Relaxed structures from a DFT study of CH2CHCHC adsorbed on Al/Sc-terminated Al3Sc(111)

They can include metastable forms and reference structures, such as a clean host or a free molecule. Learned potentials proposed many of the starting structures, and made any amorphous part.

A slab (Al48C4H4Sc16), relaxed in rev-vdW-DF2 with the first 32 atoms held:
72
Lattice="11.5808 0 0 -5.7904 10.0292 0 0 0 25" pbc="T T F"
Sc 0 0 6
Al 2.895 0 6
Sc 5.79 0 6
Al 8.686 0 6
Al -1.448 2.507 6
Al 1.448 2.507 6
Al 4.343 2.507 6
Al 7.238 2.507 6
Sc -2.895 5.015 6
Al 0 5.015 6
Sc 2.895 5.015 6
Al 5.79 5.015 6
Al -4.343 7.522 6
Al -1.448 7.522 6
Al 1.448 7.522 6
Al 4.343 7.522 6
Al 1.448 0.836 8.364
Al 4.343 0.836 8.364
Al 7.238 0.836 8.364
Al 10.133 0.836 8.364
Sc 0 3.343 8.364
Al 2.895 3.343 8.364
Sc 5.79 3.343 8.364
Al 8.686 3.343 8.364
Al -1.448 5.85 8.364
Al 1.448 5.85 8.364
Al 4.343 5.85 8.364
Al 7.238 5.85 8.364
Sc -2.895 8.358 8.364
Al 0 8.358 8.364
Sc 2.895 8.358 8.364
Al 5.79 8.358 8.364
Sc 2.896 1.669 10.699
Al -1.439 4.17 10.735
Al 7.212 4.154 10.733
Al -2.915 6.722 10.747
Sc -0.028 6.7 10.749
Sc 5.778 6.679 10.74
Al -4.321 9.176 10.745
Al 1.451 9.194 10.742
Al 4.326 9.198 10.732
Al 0.009 1.715 10.758
Al 5.784 1.722 10.777
Sc 8.694 1.666 10.757
Al 1.432 4.195 10.826
Al 4.337 4.163 10.757
Al -1.486 9.19 10.753
Al 2.871 6.744 10.852
Sc 0.003 0.004 13.021
Sc 5.781 -0.001 13.046
Sc 8.665 5.006 13.022
Al 5.874 4.87 13.105
Al 1.455 2.45 13.17
Sc 2.957 5.08 13.216
Al -4.33 7.557 13.214
Al -1.529 7.564 13.164
Al 4.406 7.555 13.246
Al 2.895 9.949 13.228
Al -2.905 10.013 13.249
Al -1.403 2.543 13.252
Al 4.381 2.507 13.254
Al 7.25 2.474 13.281
Al -0.106 5.008 13.296
Al 1.345 7.549 13.387
C 1.216 5.896 14.469
C 4.008 6.592 15.163
C 1.978 5.156 15.408
H 5.04 6.655 15.54
H 3.441 7.492 15.469
C 3.342 5.371 15.62
H 1.54 4.266 15.882
H 3.91 4.655 16.218

A slab (Al48C4H4Sc16), relaxed in rev-vdW-DF2 with the first 32 atoms held:
72
Lattice="11.5808 0 0 -5.7904 10.0292 0 0 0 25" pbc="T T F"
Sc 0 0 6
Al 2.895 0 6
Sc 5.79 0 6
Al 8.686 0 6
Al -1.448 2.507 6
Al 1.448 2.507 6
Al 4.343 2.507 6
Al 7.238 2.507 6
Sc -2.895 5.015 6
Al 0 5.015 6
Sc 2.895 5.015 6
Al 5.79 5.015 6
Al -4.343 7.522 6
Al -1.448 7.522 6
Al 1.448 7.522 6
Al 4.343 7.522 6
Al 1.448 0.836 8.364
Al 4.343 0.836 8.364
Al 7.238 0.836 8.364
Al 10.133 0.836 8.364
Sc 0 3.343 8.364
Al 2.895 3.343 8.364
Sc 5.79 3.343 8.364
Al 8.686 3.343 8.364
Al -1.448 5.85 8.364
Al 1.448 5.85 8.364
Al 4.343 5.85 8.364
Al 7.238 5.85 8.364
Sc -2.895 8.358 8.364
Al 0 8.358 8.364
Sc 2.895 8.358 8.364
Al 5.79 8.358 8.364
Sc 8.706 1.679 10.696
Al 4.343 4.187 10.72
Al 7.211 4.163 10.744
Sc -0.004 6.696 10.733
Al 2.883 6.736 10.741
Sc 5.764 6.678 10.698
Al 0.01 1.7 10.777
Sc 2.905 1.657 10.81
Al 5.798 1.712 10.79
Al -1.413 4.174 10.754
Al 1.417 4.166 10.759
Al -2.918 6.724 10.764
Al -4.328 9.161 10.769
Al -1.469 9.18 10.78
Al 1.449 9.22 10.771
Al 4.296 9.18 10.779
Sc 2.886 5.046 13.018
Sc 8.664 4.983 13.026
Al 1.551 7.565 13.119
Sc 5.775 10.028 13.068
Sc 5.741 0.112 13.206
Al 1.418 2.549 13.249
Al 7.336 2.548 13.17
Al 4.372 2.617 13.225
Al -0.029 4.991 13.247
Al 5.768 4.988 13.194
Al 4.321 7.547 13.244
Al 7.167 7.476 13.219
Al 8.684 0.007 13.266
Al -1.418 2.52 13.265
Al -1.519 7.361 13.253
Al -2.979 9.96 13.297
C -1.624 8.976 14.36
C 4.769 1.703 15.149
H 3.686 1.576 15.358
C -0.67 9.275 15.358
C 5.544 0.556 15.616
H 5.132 2.641 15.593
H -0.104 8.467 15.843
H 6.404 0.727 16.267

A slab (Al48C4H4Sc16), relaxed in rev-vdW-DF2 with the first 32 atoms held:
72
Lattice="11.5808 0 0 -5.7904 10.0292 0 0 0 25" pbc="T T F"
Sc 0 0 6
Al 2.895 0 6
Sc 5.79 0 6
Al 8.686 0 6
Al -1.448 2.507 6
Al 1.448 2.507 6
Al 4.343 2.507 6
Al 7.238 2.507 6
Sc -2.895 5.015 6
Al 0 5.015 6
Sc 2.895 5.015 6
Al 5.79 5.015 6
Al -4.343 7.522 6
Al -1.448 7.522 6
Al 1.448 7.522 6
Al 4.343 7.522 6
Al 1.448 0.836 8.364
Al 4.343 0.836 8.364
Al 7.238 0.836 8.364
Al 10.133 0.836 8.364
Sc 0 3.343 8.364
Al 2.895 3.343 8.364
Sc 5.79 3.343 8.364
Al 8.686 3.343 8.364
Al -1.448 5.85 8.364
Al 1.448 5.85 8.364
Al 4.343 5.85 8.364
Al 7.238 5.85 8.364
Sc -2.895 8.358 8.364
Al 0 8.358 8.364
Sc 2.895 8.358 8.364
Al 5.79 8.358 8.364
Sc 2.864 1.672 10.687
Al 4.331 4.165 10.741
Al 7.218 4.183 10.726
Sc 0.006 6.687 10.725
Sc 5.807 6.675 10.748
Al -4.31 9.185 10.746
Al 4.343 9.175 10.731
Al -0.007 1.705 10.753
Al 5.769 1.723 10.819
Sc 8.666 1.678 10.77
Al -1.454 4.184 10.766
Al 1.39 4.162 10.771
Al -2.88 6.713 10.774
Al 2.904 6.741 10.779
Al -1.467 9.191 10.807
Al 1.444 9.192 10.76
Sc 2.862 5.027 13.041
Sc -5.756 10.023 13.039
Al -1.35 2.505 13.148
Al -4.269 7.627 13.149
Al 2.994 9.883 13.072
Al 2.919 0.003 13.247
Sc 5.826 0.052 13.162
Al 4.247 2.55 13.18
Al 5.691 5 13.221
Sc 8.592 4.978 13.169
Al 7.277 2.432 13.26
Al 1.424 2.525 13.261
Al -0.017 5.001 13.271
Al -1.446 7.543 13.286
Al 1.454 7.539 13.28
Al 4.365 7.491 13.294
C 7.116 4.144 14.428
C 6.902 1.324 15.08
H 6.526 0.304 15.328
H 7.984 1.273 15.341
C 6.424 3.691 15.611
C 6.236 2.369 15.908
H 5.988 4.442 16.285
H 5.65 2.07 16.782

A slab (Al48C4H4Sc16), relaxed in rev-vdW-DF2 with the first 32 atoms held:
72
Lattice="11.5808 0 0 -5.7904 10.0292 0 0 0 25" pbc="T T F"
Sc 0 0 6
Al 2.895 0 6
Sc 5.79 0 6
Al 8.686 0 6
Al -1.448 2.507 6
Al 1.448 2.507 6
Al 4.343 2.507 6
Al 7.238 2.507 6
Sc -2.895 5.015 6
Al 0 5.015 6
Sc 2.895 5.015 6
Al 5.79 5.015 6
Al -4.343 7.522 6
Al -1.448 7.522 6
Al 1.448 7.522 6
Al 4.343 7.522 6
Al 1.448 0.836 8.364
Al 4.343 0.836 8.364
Al 7.238 0.836 8.364
Al 10.133 0.836 8.364
Sc 0 3.343 8.364
Al 2.895 3.343 8.364
Sc 5.79 3.343 8.364
Al 8.686 3.343 8.364
Al -1.448 5.85 8.364
Al 1.448 5.85 8.364
Al 4.343 5.85 8.364
Al 7.238 5.85 8.364
Sc -2.895 8.358 8.364
Al 0 8.358 8.364
Sc 2.895 8.358 8.364
Al 5.79 8.358 8.364
Sc 2.889 1.679 10.678
Sc 8.684 1.678 10.745
Al -1.457 4.176 10.719
Al -2.911 6.701 10.719
Sc 5.82 6.684 10.705
Al -4.322 9.187 10.741
Al -0.007 1.716 10.757
Al 5.775 1.694 10.793
Al 7.188 4.147 10.766
Al 1.425 4.178 10.782
Al 4.348 4.177 10.791
Sc -0.024 6.699 10.804
Al 2.909 6.698 10.781
Al -1.485 9.181 10.797
Al 1.45 9.203 10.754
Al 4.314 9.176 10.767
Sc -0.003 0.007 13.032
Sc -2.893 5.02 13.019
Al 2.829 0.021 13.12
Al 1.715 7.61 13.124
Sc -0.022 9.967 13.149
Al 1.448 2.458 13.19
Al -0.031 4.926 13.191
Sc 2.851 5.038 13.196
Al -4.294 7.548 13.233
Al 4.474 7.53 13.205
Al 8.702 0.015 13.255
Al -1.423 2.535 13.263
Al 4.359 2.495 13.258
Al 7.208 2.515 13.285
Al 5.806 4.98 13.252
Al -1.533 7.543 13.286
C 1.294 6.052 14.329
H 0.479 8.884 15.008
C -0.562 8.458 15.056
C 0.317 6.097 15.364
H -1.244 9.16 15.556
C -0.556 7.146 15.684
H 0.161 5.183 15.96
H -1.306 6.958 16.457

A slab (Al48C4H4Sc16), relaxed in rev-vdW-DF2 with the first 32 atoms held:
72
Lattice="11.5808 0 0 -5.7904 10.0292 0 0 0 25" pbc="T T F"
Sc 0 0 6
Al 2.895 0 6
Sc 5.79 0 6
Al 8.686 0 6
Al -1.448 2.507 6
Al 1.448 2.507 6
Al 4.343 2.507 6
Al 7.238 2.507 6
Sc -2.895 5.015 6
Al 0 5.015 6
Sc 2.895 5.015 6
Al 5.79 5.015 6
Al -4.343 7.522 6
Al -1.448 7.522 6
Al 1.448 7.522 6
Al 4.343 7.522 6
Al 1.448 0.836 8.364
Al 4.343 0.836 8.364
Al 7.238 0.836 8.364
Al 10.133 0.836 8.364
Sc 0 3.343 8.364
Al 2.895 3.343 8.364
Sc 5.79 3.343 8.364
Al 8.686 3.343 8.364
Al -1.448 5.85 8.364
Al 1.448 5.85 8.364
Al 4.343 5.85 8.364
Al 7.238 5.85 8.364
Sc -2.895 8.358 8.364
Al 0 8.358 8.364
Sc 2.895 8.358 8.364
Al 5.79 8.358 8.364
Sc 2.889 1.677 10.696
Sc 8.688 1.694 10.723
Al -1.453 4.181 10.704
Al -2.912 6.711 10.738
Sc 5.799 6.689 10.718
Al -4.306 9.176 10.746
Al 4.34 9.193 10.746
Al 0.004 1.719 10.759
Al 5.783 1.694 10.782
Al 1.43 4.192 10.783
Al 4.338 4.176 10.799
Al 7.173 4.152 10.754
Sc -0.019 6.721 10.816
Al 2.898 6.702 10.777
Al -1.483 9.189 10.773
Al 1.475 9.192 10.764
Sc 8.654 4.972 12.996
Sc -5.742 10.025 13.029
Al 8.811 0.055 13.142
Al -0.069 4.903 13.146
Sc 0.041 9.961 13.108
Al 1.477 2.418 13.207
Al 7.207 2.502 13.247
Sc 2.801 5.065 13.235
Al -4.311 7.502 13.24
Al 1.605 7.626 13.248
Al 4.409 7.567 13.19
Al -2.877 10.006 13.193
Al -1.395 2.516 13.265
Al 4.365 2.503 13.265
Al 5.783 4.97 13.256
Al -1.547 7.467 13.357
C 1.219 5.899 14.411
C 0.77 8.65 14.989
C 0.152 6.293 15.237
H 0.466 9.697 15.233
C -0.302 7.654 15.315
H 1.683 8.489 15.592
H -0.429 5.545 15.802
H -1.049 7.907 16.079
